Relaxed crystal structures

HfTi2N3Cl3 (Pmmn), relaxed in r2SCAN+rVV10:
{"group": "Pmmn", "origin": 1, "cell": {"a": 3.99, "b": 9.99, "c": 7.928}, "sites": [["Hf", "2b", 0, 0.5, 0.118], ["Ti", "4e", 0, 0.1671, 0.0943], ["N", "2a", 0, 0, 0.9554], ["N", "4e", 0, 0.329, 0.9541], ["Cl", "2a", 0, 0, 0.3257], ["Cl", "4e", 0, 0.3239, 0.342]]}

HfTi2N3Cl3 (Pmmn), relaxed in r2SCAN:
{"group": "Pmmn", "origin": 1, "cell": {"a": 3.998, "b": 10.015, "c": 8.284}, "sites": [["Hf", "2b", 0, 0.5, 0.1142], ["Ti", "4e", 0, 0.1668, 0.0897], ["N", "2a", 0, 0, 0.9565], ["N", "4e", 0, 0.3292, 0.9573], ["Cl", "2a", 0, 0, 0.3112], ["Cl", "4e", 0, 0.3233, 0.3286]]}

HfTi2N3Cl3 (P2/c), relaxed in r2SCAN+rVV10:
{"group": "P2/c", "cell": {"a": 7.768, "b": 7.912, "c": 5.19, "beta": 98.98}, "sites": [["Hf", "2e", 0, 0.1193, 0.25], ["Ti", "4g", 0.3363, 0.0936, 0.9083], ["N", "4g", 0.174, 0.9553, 0.0833], ["N", "2f", 0.5, 0.0485, 0.25], ["Cl", "4g", 0.1738, 0.3425, 0.0657], ["Cl", "2f", 0.5, 0.6734, 0.25]]}

HfTi2N3Cl3 (Aea2), relaxed in r2SCAN+rVV10:
{"group": "Aea2", "cell": {"a": 17.024, "b": 30.677, "c": 5.184}, "sites": [["Hf", "8b", 0.1943, 0.854, 0], ["Hf", "8b", 0.1941, 0.1039, 0.7504], ["Ti", "8b", 0.2062, 0.938, 0.5745], ["Ti", "8b", 0.2062, 0.77, 0.4254], ["Ti", "8b", 0.2062, 0.1881, 0.3252], ["Ti", "8b", 0.2061, 0.0199, 0.175], ["N", "8b", 0.2702, 0.8975, 0.7898], ["N", "8b", 0.2702, 0.8105, 0.2101], ["N", "8b", 0.272, 0.979, 0.375], ["N", "8b", 0.2702, 0.1474, 0.5404], ["N", "8b", 0.2702, 0.0605, 0.9603], ["N", "8b", 0.272, 0.229, 0.1253], ["Cl", "8b", 0.0907, 0.8972, 0.7712], ["Cl", "8b", 0.0907, 0.8109, 0.2286], ["Cl", "8b", 0.098, 0.9786, 0.3745], ["Cl", "8b", 0.0903, 0.1476, 0.5237], ["Cl", "8b", 0.0904, 0.0601, 0.9776], ["Cl", "8b", 0.0982, 0.2294, 0.1255]]}

HfTi2N3Cl3 (Aea2), no spin, relaxed in r2SCAN+rVV10:
{"group": "Aea2", "cell": {"a": 16.842, "b": 30.659, "c": 5.186}, "sites": [["Hf", "8b", 0.1945, 0.988, 0.222], ["Hf", "8b", 0.1944, 0.9015, 0.7905], ["Ti", "8b", 0.2056, 0.0723, 0.6454], ["Ti", "8b", 0.2056, 0.8172, 0.3688], ["Ti", "8b", 0.2051, 0.154, 0.0529], ["Ti", "8b", 0.2051, 0.7355, 0.9638], ["N", "8b", 0.2687, 0.9447, 0.0064], ["N", "8b", 0.2703, 0.0317, 0.4291], ["N", "8b", 0.2705, 0.8578, 0.5842], ["N", "8b", 0.272, 0.1131, 0.8448], ["N", "8b", 0.2723, 0.7763, 0.1701], ["N", "8b", 0.2719, 0.1947, 0.258], ["Cl", "8b", 0.0818, 0.9455, 0.0027], ["Cl", "8b", 0.0886, 0.0319, 0.4478], ["Cl", "8b", 0.0887, 0.8582, 0.5621], ["Cl", "8b", 0.0965, 0.1133, 0.8477], ["Cl", "8b", 0.0966, 0.7756, 0.1684], ["Cl", "8b", 0.0968, 0.194, 0.2607]]}

HfTi2N3Cl3 (Aea2), relaxed in r2SCAN+rVV10:
{"group": "Aea2", "cell": {"a": 16.844, "b": 30.659, "c": 5.186}, "sites": [["Hf", "8b", 0.1945, 0.9879, 0.222], ["Hf", "8b", 0.1944, 0.9014, 0.7905], ["Ti", "8b", 0.2056, 0.0722, 0.6453], ["Ti", "8b", 0.2056, 0.8171, 0.3687], ["Ti", "8b", 0.2051, 0.1539, 0.0527], ["Ti", "8b", 0.2051, 0.7354, 0.9638], ["N", "8b", 0.2687, 0.9447, 0.0064], ["N", "8b", 0.2703, 0.0316, 0.4291], ["N", "8b", 0.2705, 0.8577, 0.5842], ["N", "8b", 0.272, 0.1131, 0.8448], ["N", "8b", 0.2723, 0.7762, 0.1701], ["N", "8b", 0.2719, 0.1946, 0.2579], ["Cl", "8b", 0.0818, 0.9454, 0.0028], ["Cl", "8b", 0.0886, 0.0319, 0.4477], ["Cl", "8b", 0.0887, 0.8581, 0.5621], ["Cl", "8b", 0.0965, 0.1133, 0.8477], ["Cl", "8b", 0.0966, 0.7755, 0.1685], ["Cl", "8b", 0.0968, 0.194, 0.2607]]}
